Relaxed structures from a DFT study of one Sn atom on free-standing pristine monolayer GaS

They can include metastable forms and reference structures, such as a clean host or a free molecule. Learned potentials proposed many of the starting structures, and made any amorphous part.

A slab (Ga32S32Sn), relaxed in r2SCAN+rVV10:
65
Lattice="14.3082 0 0 -7.1541 12.3913 0 0 0 19" pbc="T T F"
S 5.343 1.045 5.922
S 8.914 1.047 5.932
S 12.484 1.045 5.922
S 7.125 4.147 5.934
S 10.703 4.147 5.933
S -0.028 4.155 5.922
S 3.547 4.154 5.922
S -1.815 7.246 5.931
S 1.76 7.244 5.941
S 5.335 7.245 5.932
S 8.914 7.245 5.933
S -3.599 10.339 5.922
S -0.03 10.344 5.941
S 3.55 10.344 5.941
S 7.118 10.339 5.922
S 1.759 1.049 5.951
Ga -0.044 2.09 6.99
Ga 3.563 2.09 6.991
Ga 7.126 2.08 7.006
Ga 10.701 2.08 7.005
Ga -1.816 5.181 7.005
Ga 1.76 5.176 7.009
Ga 5.336 5.181 7.006
Ga 8.914 5.18 7.005
Ga -3.604 8.277 7.005
Ga -0.03 8.277 7.01
Ga 3.55 8.277 7.011
Ga 7.124 8.277 7.005
Ga -5.395 11.357 6.99
Ga -1.821 11.377 7.01
Ga 1.76 11.377 7.011
Ga 5.34 11.377 7.01
Ga -0.081 2.112 9.427
Ga 3.599 2.112 9.428
Ga 7.124 2.08 9.446
Ga 10.704 2.08 9.445
Ga -1.815 5.18 9.445
Ga 5.335 5.18 9.446
Ga 8.914 5.18 9.443
Ga -3.605 8.28 9.445
Ga -0.03 8.277 9.448
Ga 3.55 8.277 9.448
Ga 7.125 8.28 9.445
Ga -5.394 11.315 9.426
Ga 1.76 11.377 9.448
Ga 1.76 5.173 9.451
Ga -1.824 11.379 9.452
Ga 5.344 11.38 9.453
S 1.758 1.048 10.447
S 5.339 1.051 10.535
S 8.914 1.051 10.519
S 12.489 1.052 10.536
S -0.031 4.148 10.534
S 3.551 4.148 10.535
S 7.126 4.148 10.515
S 10.703 4.148 10.515
S -1.819 7.244 10.519
S 1.76 7.242 10.518
S 5.339 7.244 10.519
S 8.914 7.245 10.515
S -3.607 10.34 10.535
S -0.031 10.344 10.519
S 3.551 10.345 10.519
S 7.127 10.34 10.536
Sn 1.725 1.008 13.078

A slab (Ga32S32Sn), relaxed in r2SCAN+rVV10:
65
Lattice="14.3082 0 0 -7.1541 12.3913 0 0 0 19" pbc="T T F"
S 1.799 1.024 5.922
S 5.37 1.026 5.931
S 8.94 1.024 5.922
S 0.003 4.134 5.922
S 3.581 4.126 5.933
S 7.159 4.126 5.933
S 10.736 4.134 5.922
S -1.784 7.222 5.941
S 1.791 7.225 5.931
S 5.37 7.224 5.933
S 8.949 7.225 5.931
S -3.574 10.322 5.941
S 0.005 10.322 5.941
S 3.574 10.318 5.922
S 7.165 10.318 5.922
S 12.524 1.028 5.951
Ga 0.019 2.069 6.991
Ga 3.582 2.059 7.005
Ga 7.157 2.059 7.005
Ga 10.72 2.069 6.99
Ga -1.784 5.155 7.01
Ga 1.792 5.16 7.005
Ga 5.37 5.159 7.005
Ga 8.948 5.16 7.005
Ga -3.574 8.256 7.01
Ga 0.005 8.256 7.01
Ga 3.579 8.256 7.005
Ga 7.16 8.256 7.005
Ga 5.37 11.337 6.991
Ga -5.365 11.356 7.009
Ga -1.785 11.356 7.01
Ga 1.796 11.356 7.009
Ga 0.055 2.091 9.427
Ga 3.58 2.059 9.445
Ga 7.159 2.059 9.445
Ga 10.684 2.091 9.426
Ga 1.79 5.159 9.445
Ga 5.37 5.159 9.442
Ga 8.949 5.158 9.446
Ga -3.574 8.256 9.448
Ga 0.005 8.256 9.448
Ga 3.58 8.258 9.445
Ga 7.159 8.258 9.445
Ga 5.37 11.295 9.427
Ga -1.784 11.356 9.448
Ga -1.784 5.151 9.452
Ga -5.368 11.358 9.452
Ga 1.799 11.358 9.452
S 12.523 1.028 10.446
S 1.794 1.03 10.535
S 5.369 1.03 10.519
S 8.945 1.03 10.535
S 0.007 4.127 10.535
S 3.581 4.126 10.515
S 7.158 4.126 10.515
S 10.733 4.126 10.535
S -1.785 7.221 10.519
S 1.794 7.223 10.519
S 5.37 7.224 10.515
S 8.945 7.223 10.519
S -3.576 10.323 10.519
S 0.006 10.323 10.519
S 3.582 10.319 10.535
S 7.157 10.319 10.535
Sn 12.515 1.03 13.078

A slab (Ga32S32Sn), relaxed in r2SCAN+rVV10:
65
Lattice="14.3082 0 0 -7.1541 12.3913 0 0 0 19" pbc="T T F"
S 5.362 1.031 6.444
S 8.942 1.031 6.443
S 1.77 1.08 6.412
S 12.535 1.08 6.412
S 7.152 4.123 6.432
S 3.575 4.175 6.434
S 10.731 4.176 6.432
S -0.002 4.209 6.453
S -1.809 7.278 6.474
S 1.806 7.278 6.475
S -3.604 10.341 6.493
S 3.601 10.341 6.493
S 7.152 10.271 6.487
S -0.001 10.352 6.508
S 5.443 7.281 6.699
S 8.862 7.282 6.699
Ga -0.002 2.135 7.493
Ga 3.574 2.094 7.476
Ga 7.152 2.063 7.519
Ga 10.73 2.094 7.474
Ga -1.805 5.213 7.537
Ga 1.802 5.214 7.538
Ga -5.409 11.406 7.492
Ga 5.405 11.407 7.495
Ga 5.38 5.126 7.556
Ga 8.925 5.125 7.555
Ga -3.571 8.293 7.608
Ga -0.001 8.278 7.56
Ga 3.568 8.293 7.609
Ga -1.814 11.374 7.557
Ga 1.812 11.374 7.558
Ga 7.153 8.385 7.893
Ga 3.595 2.086 9.91
Ga 10.708 2.087 9.907
Ga -0.002 2.19 9.933
Ga -5.7 11.435 9.92
Ga 5.7 11.434 9.922
Ga 7.152 2.027 9.964
Ga 5.357 5.05 9.971
Ga 8.948 5.049 9.969
Ga -1.813 5.224 9.982
Ga 1.809 5.224 9.983
Ga -3.606 8.278 10.03
Ga -0.001 8.282 9.999
Ga 3.603 8.278 10.031
Ga -1.882 11.355 9.995
Ga 1.878 11.355 9.995
Ga 7.153 8.242 10.471
S 5.335 1.033 11.036
S 8.969 1.034 11.035
S 1.781 1.117 10.981
S 12.522 1.119 10.979
S 3.544 4.092 11.049
S 10.761 4.092 11.049
S -0.002 4.216 11.041
S -3.8 10.39 11.007
S -0.002 10.36 11.033
S 3.796 10.39 11.008
S 7.152 4.061 11.074
S 5.255 7.043 11.083
S 9.051 7.042 11.082
S -1.79 7.277 11.09
S 1.788 7.277 11.09
S 7.158 9.136 12.588
Sn 7.147 11.51 12.587

A slab (Ga32S32Sn), relaxed in r2SCAN+rVV10:
65
Lattice="14.3082 0 0 -7.1541 12.3913 0 0 0 19" pbc="T T F"
S 1.801 1.114 6.351
S 5.367 1.05 6.444
S 8.938 1.05 6.444
S 12.503 1.114 6.351
S 3.602 4.208 6.437
S 10.703 4.209 6.437
S -3.541 10.305 6.386
S -0.001 10.326 6.425
S 3.538 10.305 6.386
S -0.002 4.177 6.479
S 7.152 4.179 6.457
S -1.816 7.258 6.504
S 1.813 7.258 6.504
S 5.472 7.344 6.797
S 8.834 7.344 6.798
S 7.152 10.386 6.835
Ga -0.002 2.075 7.476
Ga 3.578 2.122 7.478
Ga 7.153 2.098 7.511
Ga 10.727 2.123 7.478
Ga -0.001 8.285 7.546
Ga -1.784 11.357 7.501
Ga 1.781 11.357 7.501
Ga -5.196 11.494 7.49
Ga 5.193 11.495 7.49
Ga -1.809 5.188 7.551
Ga 1.806 5.188 7.551
Ga 5.38 5.162 7.596
Ga 8.925 5.162 7.596
Ga -3.556 8.328 7.629
Ga 3.554 8.327 7.629
Ga 7.153 8.403 8.082
Ga -0.002 2.05 9.921
Ga 3.584 2.108 9.919
Ga 7.153 2.075 9.947
Ga 10.72 2.108 9.919
Ga -1.747 11.343 9.948
Ga 1.745 11.343 9.948
Ga -4.965 11.497 9.879
Ga 4.962 11.498 9.879
Ga 5.334 5.06 10.011
Ga 8.972 5.061 10.011
Ga -1.802 5.157 9.987
Ga 1.8 5.157 9.987
Ga -0.002 8.264 9.987
Ga -3.536 8.288 10.066
Ga 3.533 8.288 10.066
Ga 7.152 7.998 10.68
Sn 7.153 10.713 10.814
S 5.36 1.036 10.985
S 8.945 1.036 10.986
S 1.833 1.111 11.03
S 12.472 1.111 11.03
S -0.002 4.105 11.01
S 3.549 4.089 11.085
S 7.153 4.092 11.097
S 10.756 4.09 11.086
S -1.753 7.211 11.084
S 1.751 7.21 11.083
S -0.001 10.327 11.058
S 5.171 7.027 11.191
S 9.135 7.027 11.191
S -3.445 10.343 11.157
S 3.442 10.343 11.157
S 7.151 9.275 12.649

A slab (Ga32S32Sn), relaxed in r2SCAN+rVV10:
65
Lattice="14.3082 0 0 -7.1541 12.3913 0 0 0 19" pbc="T T F"
S 7.397 10.467 5.909
S 1.849 1.261 6.309
S -3.35 10.266 6.308
S 5.429 1.071 6.543
S 12.537 1.057 6.573
S 0.011 4.175 6.6
S 3.653 4.244 6.622
S -1.746 7.218 6.6
S 8.97 7.234 6.575
S 5.381 7.294 6.64
S 0.135 10.337 6.622
S 3.641 10.309 6.64
S 8.989 1.031 6.672
S 10.723 4.127 6.71
S 7.175 4.173 6.671
S 1.87 7.276 6.72
Ga -5.134 11.493 7.181
Ga 7.22 8.55 7.276
Ga 5.65 11.275 7.273
Ga 0.06 2.072 7.593
Ga 3.607 2.118 7.565
Ga -3.542 8.312 7.593
Ga -1.729 11.36 7.565
Ga 7.176 2.079 7.694
Ga -1.764 5.178 7.712
Ga 1.811 5.177 7.699
Ga 0.022 8.275 7.7
Ga 10.771 2.04 7.759
Ga 5.418 5.245 7.758
Ga 8.939 5.212 7.758
Ga 3.66 8.31 7.841
Ga 1.885 11.364 7.758
Sn 6.717 10.077 9.364
Ga -5.336 11.377 9.601
Ga -0.013 1.968 10.048
Ga 3.539 2.029 9.999
Ga -3.667 8.3 10.047
Ga -1.84 11.346 9.999
Ga 7.133 2.054 10.127
Ga -1.82 5.146 10.139
Ga 1.738 5.11 10.124
Ga -0.071 8.245 10.124
Ga 10.728 1.986 10.2
Ga 5.337 5.17 10.204
Ga 8.871 5.201 10.2
Ga 1.779 11.332 10.204
Ga 3.55 8.247 10.322
S 1.777 0.884 10.976
S -3.713 10.392 10.977
S 5.315 1.004 11.104
S 8.902 1.019 11.245
S -0.042 4.037 11.163
S 3.528 4.048 11.158
S 7.121 4.104 11.246
S 10.696 4.111 11.206
S -1.891 7.24 11.164
S 1.676 7.163 11.211
S -0.098 10.327 11.158
S 12.549 0.982 11.302
S 8.914 7.28 11.302
Ga 6.926 8.487 11.503
Ga 5.443 11.045 11.501
S 5.133 7.047 11.568
S 3.299 10.216 11.571
S 6.683 10.056 13.091

A slab (Ga32S32Sn), relaxed in r2SCAN+rVV10:
65
Lattice="14.3082 0 0 -7.1541 12.3913 0 0 0 19" pbc="T T F"
S 7.588 10.361 6.685
S -3.19 10.208 6.785
S 1.815 1.255 6.906
S 9.099 7.095 7.037
S 5.421 1.04 7.145
S 0.015 4.095 7.225
S 7.181 4.134 7.204
S 10.766 4.068 7.244
S 3.641 4.219 7.15
S -1.675 7.158 7.182
S 0.151 10.299 7.156
S 8.992 1.003 7.33
S 1.893 7.251 7.297
S 5.382 7.29 7.257
S 12.497 0.886 7.43
S 3.656 10.359 7.429
Ga -4.905 11.484 7.644
Ga 7.346 8.352 7.672
Ga 3.596 2.109 8.143
Ga -3.479 8.285 8.087
Ga -1.674 11.316 8.148
Ga 0.032 2 8.274
Ga 7.17 2.063 8.285
Ga -1.757 5.122 8.3
Ga 1.822 5.144 8.272
Ga 8.984 5.122 8.279
Ga 5.415 5.182 8.287
Ga 0.057 8.27 8.282
Ga 10.76 2.056 8.42
Ga 1.796 11.325 8.411
Ga 3.63 8.313 8.464
Ga 4.941 11.538 8.93
Sn 7.153 10.326 9.502
Ga -4.942 11.539 10.069
Ga -3.633 8.312 10.537
Ga 3.545 2.056 10.581
Ga -1.8 11.325 10.59
Ga -0.035 2 10.725
Ga 7.135 2.063 10.716
Ga -1.825 5.144 10.729
Ga 1.754 5.122 10.7
Ga 5.321 5.121 10.723
Ga 8.89 5.182 10.715
Ga -0.061 8.27 10.719
Ga 10.709 2.109 10.857
Ga 3.476 8.285 10.914
Ga 1.671 11.317 10.852
Ga 6.959 8.351 11.329
Ga 4.902 11.483 11.355
S 1.808 0.885 11.569
S -3.659 10.359 11.572
S 5.313 1.003 11.671
S -1.896 7.251 11.704
S 8.923 7.29 11.745
S -0.018 4.094 11.775
S 3.539 4.067 11.757
S 7.124 4.134 11.798
S 1.672 7.158 11.819
S -0.155 10.299 11.845
S 8.884 1.04 11.855
S 10.664 4.219 11.851
S 5.206 7.095 11.964
S 12.491 1.254 12.093
S 3.188 10.209 12.216
S 6.717 10.361 12.315

A slab (Ga32S32Sn), relaxed in r2SCAN+rVV10:
65
Lattice="14.3082 0 0 -7.1541 12.3913 0 0 0 19" pbc="T T F"
S -3.431 10.248 7.042
S 1.754 1.105 7.104
S 3.554 4.153 7.123
S 7.007 10.274 7.087
S 5.399 1.028 7.192
S 8.928 1.01 7.218
S -0.029 4.136 7.151
S 7.138 4.142 7.182
S 10.707 4.137 7.195
S -1.776 7.203 7.197
S 1.766 7.204 7.229
S 5.319 7.216 7.212
S 8.914 7.234 7.165
S 0.036 10.294 7.156
S 3.508 10.292 7.159
S 12.456 1.014 7.257
Ga -5.327 11.288 7.777
Ga 3.593 2.074 8.215
Ga -3.579 8.227 8.225
Ga 7.118 8.246 8.246
Ga -0.06 2.081 8.272
Ga 7.163 2.088 8.27
Ga 10.675 2.087 8.294
Ga -1.792 5.143 8.271
Ga 1.768 5.119 8.258
Ga 5.321 5.138 8.257
Ga 8.918 5.176 8.261
Ga -0.006 8.267 8.284
Ga 3.538 8.265 8.288
Ga 1.769 11.322 8.287
Ga 5.248 11.34 8.322
Ga -1.712 11.374 8.295
Ga -3.903 11.861 9.876
Sn -6.609 11.822 10.064
Ga 3.622 2.091 10.636
Ga 7.171 2.096 10.704
Ga 10.663 2.102 10.725
Ga -0.099 2.192 10.712
Ga 1.77 5.106 10.71
Ga 5.32 5.133 10.699
Ga -1.815 5.178 10.715
Ga 8.917 5.209 10.701
Ga 0.001 8.238 10.734
Ga 3.524 8.237 10.737
Ga -3.584 8.308 10.659
Ga 7.095 8.263 10.691
Ga -1.524 11.272 10.782
Ga 1.76 11.32 10.75
Ga 5.053 11.275 10.8
S 1.761 1.049 11.666
S 5.409 1.029 11.743
S 8.925 7.291 11.744
S -3.5 10.37 11.668
S 8.914 1.023 11.796
S 12.431 1.041 11.766
S 3.558 4.108 11.816
S 7.141 4.16 11.776
S 10.689 4.17 11.789
S -1.829 7.243 11.762
S 1.765 7.156 11.786
S 5.33 7.193 11.761
S 6.936 10.259 11.847
S -0.045 4.189 11.86
S 0.115 10.227 11.954
S 3.401 10.231 11.958

A slab (Ga32S32Sn), relaxed in r2SCAN+rVV10:
65
Lattice="14.3082 0 0 -7.1541 12.3913 0 0 0 19" pbc="T T F"
S 8.898 1.085 6.45
S 5.325 1.079 6.502
S 12.507 1.084 6.478
S 0.005 4.15 6.522
S 7.116 4.182 6.506
S 10.721 4.186 6.465
S 1.792 7.246 6.52
S -1.796 7.254 6.521
S -0.037 10.339 6.456
S 3.542 10.345 6.478
S 1.776 0.998 6.64
S 3.576 4.158 6.574
S 5.412 7.296 6.642
S 8.908 7.294 6.639
S -3.632 10.357 6.634
S 7.132 10.363 6.6
Ga 10.697 2.11 7.515
Ga 1.744 11.402 7.507
Ga -0.027 2.091 7.602
Ga 3.565 2.086 7.646
Ga 7.121 2.11 7.564
Ga -1.797 5.182 7.581
Ga 1.777 5.192 7.616
Ga 5.364 5.204 7.649
Ga 8.926 5.168 7.577
Ga -0.002 8.293 7.577
Ga 3.558 8.304 7.601
Ga -1.782 11.406 7.569
Ga 5.291 11.422 7.58
Ga -3.556 8.272 7.657
Ga 7.162 8.365 7.771
Ga -5.43 11.339 7.766
Ga 10.658 2.13 9.945
Ga 1.695 11.425 9.935
Ga -0.014 2.09 10.031
Ga 7.109 2.118 10.009
Ga 8.961 5.115 9.996
Ga -1.783 5.161 10.025
Ga 0.02 8.291 10.022
Ga 3.56 8.294 10.029
Ga 5.393 11.341 10.003
Ga -1.72 11.404 9.987
Ga 3.563 2.077 10.086
Ga 1.785 5.187 10.053
Ga 5.371 5.213 10.09
Ga -3.504 8.242 10.084
Ga -5.324 11.267 10.244
Ga 7.277 8.319 10.251
S 8.903 1.076 11.047
S 12.429 1.153 11.021
S 3.415 10.378 11.011
S 5.367 1.054 11.117
S 0.003 4.14 11.115
S 10.731 4.129 11.088
S 3.571 4.16 11.142
S 7.156 4.157 11.122
S 9.058 7.094 11.119
S -1.719 7.21 11.125
S 1.796 7.252 11.114
S -3.381 10.331 11.116
S 0.009 10.36 11.085
S 1.744 1.033 11.161
S 5.362 7.314 11.163
S 8.041 9.85 11.843
Sn 5.918 11.042 12.55

A slab (Ga32S32Sn), relaxed in r2SCAN+rVV10:
65
Lattice="14.3082 0 0 -7.1541 12.3913 0 0 0 19" pbc="T T F"
S 1.769 1.077 5.922
S 5.346 1.069 5.933
S 8.924 1.069 5.934
S 12.501 1.077 5.922
S -0.019 4.166 5.941
S 3.556 4.168 5.932
S 7.135 4.168 5.934
S 10.714 4.168 5.932
S -1.809 7.266 5.941
S 1.771 7.266 5.941
S 5.339 7.262 5.923
S 8.931 7.261 5.923
S -3.59 10.358 5.922
S -0.019 10.36 5.932
S 3.552 10.358 5.923
S 7.135 10.363 5.951
Ga -0.019 2.098 7.01
Ga 3.557 2.104 7.005
Ga 7.135 2.102 7.006
Ga 10.713 2.103 7.006
Ga -1.809 5.199 7.011
Ga 1.771 5.199 7.011
Ga 5.345 5.2 7.006
Ga 8.925 5.199 7.006
Ga -3.599 8.299 7.01
Ga -0.019 8.299 7.011
Ga 3.561 8.299 7.01
Ga 7.135 8.281 6.991
Ga -5.369 11.404 6.99
Ga -1.806 11.394 7.005
Ga 1.769 11.394 7.006
Ga 5.332 11.404 6.991
Ga 3.555 2.101 9.446
Ga 7.135 2.101 9.443
Ga 10.714 2.101 9.446
Ga -1.809 5.199 9.449
Ga 1.77 5.199 9.449
Ga 5.345 5.201 9.446
Ga 8.924 5.201 9.446
Ga 7.135 8.238 9.428
Ga -0.019 8.299 9.449
Ga -5.333 11.425 9.427
Ga -1.809 11.393 9.445
Ga 1.77 11.393 9.446
Ga 5.295 11.425 9.427
Ga -0.019 2.094 9.452
Ga -3.603 8.301 9.452
Ga 3.564 8.301 9.452
S 7.135 10.363 10.447
S 1.772 1.07 10.536
S 5.346 1.069 10.515
S 8.923 1.069 10.515
S 12.498 1.07 10.536
S -0.019 4.164 10.519
S 3.559 4.166 10.52
S 7.135 4.166 10.516
S 10.71 4.166 10.52
S -1.81 7.266 10.519
S 1.772 7.266 10.519
S 5.347 7.262 10.536
S 8.923 7.262 10.536
S -3.595 10.365 10.536
S -0.019 10.364 10.52
S 3.556 10.364 10.535
Sn 7.151 10.385 13.078

A slab (Ga32S32Sn), relaxed in r2SCAN+rVV10:
65
Lattice="14.3082 0 0 -7.1541 12.3913 0 0 0 19" pbc="T T F"
S 1.82 1.202 6.327
S 12.485 1.202 6.327
S -3.522 10.296 6.434
S 3.519 10.296 6.434
S 5.37 1.062 6.523
S 8.935 1.061 6.524
S -0.002 4.219 6.542
S -0.001 10.332 6.493
S 3.625 4.243 6.552
S 7.153 4.198 6.592
S 10.68 4.243 6.552
S -1.827 7.279 6.614
S 1.824 7.279 6.614
S 7.152 10.497 6.674
S 5.466 7.349 6.82
S 8.84 7.349 6.821
Ga -5.19 11.565 7.447
Ga 5.187 11.565 7.447
Ga -0.001 2.095 7.491
Ga 3.57 2.133 7.546
Ga 10.736 2.134 7.546
Ga 7.153 2.095 7.6
Ga -1.806 5.202 7.638
Ga 1.803 5.202 7.639
Ga -0.001 8.306 7.633
Ga -1.786 11.359 7.566
Ga 1.783 11.359 7.567
Ga 5.389 5.206 7.717
Ga 8.917 5.206 7.717
Ga -3.59 8.342 7.712
Ga 3.588 8.341 7.712
Ga 7.153 8.517 7.956
Ga -5.061 11.464 9.848
Ga 5.056 11.466 9.847
Ga -0.001 2.009 9.949
Ga 3.538 2.044 9.986
Ga 7.152 2.04 10.032
Ga 10.767 2.045 9.987
Ga -1.759 11.335 10.013
Ga 1.754 11.335 10.014
Ga 5.347 5.05 10.139
Ga 8.959 5.05 10.139
Ga -1.794 5.147 10.068
Ga 1.791 5.148 10.068
Ga -0.002 8.27 10.07
Ga -3.57 8.321 10.167
Ga 3.568 8.321 10.167
Sn 7.152 10.078 10.163
S 1.778 1.012 11.065
S 5.346 1.02 11.058
S 8.959 1.02 11.058
S 12.527 1.012 11.066
S 3.531 4.044 11.148
S 10.774 4.044 11.149
S -0.001 4.071 11.073
S -0.002 10.329 11.137
S 7.153 4.056 11.207
S -1.769 7.216 11.155
S 1.766 7.216 11.155
S -3.507 10.386 11.193
S 3.503 10.386 11.193
S 5.122 6.961 11.435
S 9.184 6.961 11.435
Ga 7.153 7.785 11.814
S 7.152 9.73 12.673

A slab (Ga32S32Sn), relaxed in r2SCAN+rVV10:
65
Lattice="14.3082 0 0 -7.1541 12.3913 0 0 0 19" pbc="T T F"
Sn 7.174 10.377 5.922
S 1.807 1.07 8.465
S 5.382 1.069 8.485
S 8.958 1.069 8.485
S 12.533 1.07 8.465
S 0.016 4.164 8.482
S 3.594 4.166 8.481
S 7.17 4.167 8.485
S 10.745 4.166 8.481
S -1.775 7.266 8.481
S 1.807 7.266 8.482
S 5.382 7.262 8.465
S 8.958 7.262 8.465
S -3.559 10.365 8.465
S 0.016 10.364 8.481
S 3.591 10.365 8.465
S 7.17 10.363 8.553
Ga 0.016 2.094 9.548
Ga -3.568 8.301 9.548
Ga 3.599 8.301 9.548
Ga 3.591 2.102 9.555
Ga 7.17 2.102 9.557
Ga 10.749 2.102 9.555
Ga -1.774 5.199 9.552
Ga 1.806 5.199 9.552
Ga 5.38 5.202 9.555
Ga 8.959 5.202 9.554
Ga 7.17 8.238 9.573
Ga 0.016 8.299 9.552
Ga -5.298 11.425 9.573
Ga -1.774 11.393 9.555
Ga 1.806 11.394 9.555
Ga 5.33 11.425 9.573
Ga 0.016 2.098 11.991
Ga 3.592 2.104 11.995
Ga 7.17 2.102 11.995
Ga 10.748 2.104 11.995
Ga -1.774 5.199 11.989
Ga 1.805 5.199 11.99
Ga 5.379 5.199 11.995
Ga 8.96 5.2 11.995
Ga -3.565 8.299 11.99
Ga 0.016 8.299 11.99
Ga 3.596 8.299 11.991
Ga 7.17 8.28 12.009
Ga -5.335 11.404 12.01
Ga -1.772 11.394 11.995
Ga 1.803 11.394 11.995
Ga 5.366 11.404 12.01
S 7.17 10.363 13.049
S 1.803 1.077 13.078
S 5.381 1.069 13.067
S 8.959 1.069 13.067
S 12.536 1.077 13.078
S 0.016 4.165 13.059
S 3.591 4.168 13.069
S 7.17 4.168 13.067
S 10.748 4.168 13.069
S -1.774 7.266 13.059
S 1.805 7.266 13.06
S 5.374 7.262 13.078
S 8.965 7.262 13.077
S -3.555 10.358 13.078
S 0.015 10.361 13.069
S 3.586 10.358 13.078

A slab (Ga32S32Sn), relaxed in r2SCAN+rVV10:
65
Lattice="14.3082 0 0 -7.1541 12.3913 0 0 0 19" pbc="T T F"
S 5.399 1.055 6.449
S 8.972 1.05 6.504
S 1.788 1.059 6.479
S -0.019 4.125 6.521
S 3.574 4.162 6.457
S 7.181 4.152 6.502
S -1.807 7.221 6.52
S 1.781 7.229 6.52
S -3.56 10.32 6.48
S 0.021 10.314 6.46
S 12.521 0.969 6.64
S 10.721 4.127 6.575
S 5.386 7.268 6.633
S 8.884 7.265 6.638
S 3.618 10.331 6.635
S 7.164 10.336 6.601
Ga 3.601 2.087 7.508
Ga -1.763 11.374 7.511
Ga 0.013 2.067 7.602
Ga 7.175 2.081 7.563
Ga 10.733 2.056 7.648
Ga 5.369 5.141 7.57
Ga -1.791 5.166 7.616
Ga 1.784 5.156 7.578
Ga 8.932 5.174 7.647
Ga -3.574 8.277 7.6
Ga -0.013 8.267 7.579
Ga -5.307 11.398 7.584
Ga 1.768 11.378 7.573
Ga 3.543 8.245 7.655
Ga 7.135 8.334 7.766
Ga 5.417 11.31 7.769
Ga 3.644 2.116 9.937
Ga -1.722 11.398 9.941
Ga 0.003 2.069 10.03
Ga 7.188 2.088 10.009
Ga 1.771 5.137 10.022
Ga 5.336 5.089 9.988
Ga -3.579 8.267 10.028
Ga -0.037 8.266 10.023
Ga -5.419 11.345 10.008
Ga 1.705 11.376 9.992
Ga 10.737 2.046 10.089
Ga -1.799 5.162 10.053
Ga 8.926 5.181 10.087
Ga 3.491 8.215 10.082
Ga 7.019 8.281 10.243
Ga 5.316 11.235 10.247
S 1.877 1.148 11.017
S 5.39 1.052 11.046
S -3.449 10.351 11.016
S 8.93 1.026 11.12
S -0.016 4.118 11.114
S 3.568 4.11 11.085
S 7.139 4.128 11.118
S 10.726 4.131 11.141
S 5.238 7.065 11.115
S -1.813 7.228 11.114
S 1.705 7.185 11.123
S -0.03 10.335 11.087
S 3.368 10.302 11.117
S 12.559 1.003 11.162
S 8.932 7.279 11.161
S 6.26 9.809 11.839
Sn -5.946 11.028 12.551

A slab (Ga32S32Sn), relaxed in r2SCAN+rVV10:
65
Lattice="14.3082 0 0 -7.1541 12.3913 0 0 0 19" pbc="T T F"
Sn 5.937 11.033 6.449
S 8.049 9.826 7.158
S 1.751 1.014 7.837
S 5.372 7.292 7.837
S 5.377 1.036 7.881
S 0.013 4.123 7.885
S 3.58 4.141 7.859
S 7.166 4.137 7.879
S 10.74 4.114 7.912
S 9.068 7.075 7.882
S -1.709 7.193 7.875
S 1.808 7.236 7.885
S -3.371 10.313 7.883
S 0.023 10.343 7.914
S 8.915 1.059 7.954
S 12.435 1.143 7.983
S 3.434 10.36 7.986
Ga 7.286 8.297 8.751
Ga -5.316 11.247 8.754
Ga 3.571 2.057 8.912
Ga 1.795 5.17 8.946
Ga 5.38 5.193 8.91
Ga -3.494 8.224 8.915
Ga -0.004 2.074 8.97
Ga 7.118 2.098 8.991
Ga -1.774 5.144 8.975
Ga 8.971 5.096 9.006
Ga 0.032 8.274 8.977
Ga 3.573 8.276 8.97
Ga 5.408 11.333 8.995
Ga -1.709 11.385 9.01
Ga 10.665 2.118 9.058
Ga 1.711 11.406 9.063
Ga 7.171 8.345 11.229
Ga -5.419 11.321 11.232
Ga -3.546 8.254 11.342
Ga -0.016 2.074 11.398
Ga 3.574 2.066 11.353
Ga 7.131 2.091 11.436
Ga 8.936 5.15 11.425
Ga -1.787 5.164 11.42
Ga 1.788 5.175 11.383
Ga 5.374 5.185 11.351
Ga 0.009 8.276 11.422
Ga 3.569 8.286 11.398
Ga -1.771 11.388 11.429
Ga 5.302 11.404 11.418
Ga 10.706 2.094 11.488
Ga 1.757 11.383 11.491
S 1.786 0.979 12.36
S 3.585 4.138 12.424
S 5.422 7.277 12.359
S 8.919 7.277 12.362
S -3.622 10.339 12.365
S 7.142 10.345 12.399
S 5.335 1.06 12.496
S 12.517 1.066 12.521
S 0.016 4.133 12.478
S 7.125 4.162 12.495
S 10.732 4.169 12.538
S -1.785 7.237 12.479
S 1.803 7.229 12.479
S -0.026 10.322 12.542
S 3.554 10.327 12.522
S 8.907 1.065 12.551
